Computed properties of Mg2HgZn2S5 (I-4m2)

This crystal was modelled from Mg2HgZn2Se5 (I-4m2; itself a constructed crystal) by replacing Se by S.

How was it computed?
The geometry is from r2SCAN (VASP, 450 eV cutoff) under symmetry constraints. Single-point runs followed with the hybrid HSE06 (VASP). Values from PBEsol (VASP) follow a separate relaxation.

Computing times, on virtual CPUs of a shared Intel Xeon server
Method | k-points | One run
r2SCAN (VASP) | 6×6×6 | 3.1 min on 4 CPUs
PBEsol (VASP) | 6×6×6 | 2.3 min on 1 CPU
r2SCAN-L (VASP) | 6×6×6 | 6.3 min on 1 CPU
r2SCAN+D4 (VASP) | 6×6×6 | 13 min on 1 CPU
HSEsol (VASP) | 4×4×4 | 5.6 min on 16 CPUs
HSE06 (VASP) | 4×4×4 | 8.6 min on 16 CPUs
One run is the wall time to compute the 10-atom cell from scratch, at fixed geometry with those k-points, plus any analysis of its bands, orbitals and charges, which differs between methods. Semilocal runs correct the energies, forces and stresses of HSE06 (VASP) for a coarse k-mesh, and a single run's time leaves them out.

Spin-orbit coupling is left out of the properties listed below, though the crystal holds Hg. The formation energy's elemental references include the S8 molecule. The HSE06 k-mesh is coarse, which can put its gap about 0.05 eV off.

Where are the atoms?
{"space_group": "I-4m2 (No. 119)", "abc_angstrom": [3.944, 3.944, 28.24], "angles": [90, 90, 90], "sites": [["Mg", "4e", 0, 0, 0.1991], ["Zn", "4e", 0, 0, 0.3975], ["S", "2c", 0, 0.5, 0.25], ["S", "4f", 0, 0.5, 0.0574], ["S", "4f", 0.5, 0, 0.1484], ["Hg", "2a", 0, 0, 0]]}

What does the calculation predict?
Band gap (eV): r2SCAN gives 1.95, HSE06 gives 2.58, PBEsol gives 1.47
Formation energy (eV/atom): r2SCAN gives −1.079, PBEsol gives −0.911
Volume per atom (Å³): r2SCAN gives 21.97, PBEsol gives 21.70
Harmonic-mean electron mass (m_e): r2SCAN gives 0.244, PBEsol gives 0.191
Harmonic-mean hole mass (m_e): r2SCAN gives 0.63, PBEsol gives 0.53

In r2SCAN the gap is direct; the valence edge is mainly S p; the conduction edge is mainly S s and Hg s.

What is known of its stability?
At 0 K, the machine-learned potential PET-OMat-S+D3(BJ) finds no imaginary vibration in a supercell of 40 atoms.